Relaxed surfaces of Ag2LiSbS4 (I-4)

Miller indices refer to the conventional cell with roughly a = 5.8 Å, c = 11.2 Å. A slab's termination, or an adsorbate's site, needn't be the most stable one. Unless it was free, the lattice is the bulk crystal's, which may come from another functional.

A (001) slab (6 Ag, 3 Li, 12 S and 3 Sb atoms), relaxed in r2SCAN+rVV10 with the first 10 atoms held:
24
Lattice="5.7437 0 0 0 5.7437 0 0 0 31.0185" pbc="T T F"
Li 0 0 12.74
Ag 2.872 2.872 12.74
S 1.297 1.464 14.124
S 4.446 4.279 14.124
Ag 2.872 0 15.509
Sb 0 2.872 15.509
S 4.336 1.574 16.895
S 1.408 4.169 16.895
Ag 0 0 18.279
Li 2.872 2.872 18.279
Ag 0 0 8.319
S 1.778 1.523 8.516
S 3.966 4.22 8.516
Ag 0 2.872 9.855
Sb 2.872 0 9.977
S 4.297 1.303 11.354
S 1.446 4.441 11.354
S 1.546 1.394 19.68
S 4.197 4.349 19.68
Sb 2.872 0 21.056
Ag 0 2.872 21.122
S 4.08 1.432 22.483
S 1.664 4.312 22.483
Li 0 0 23.073
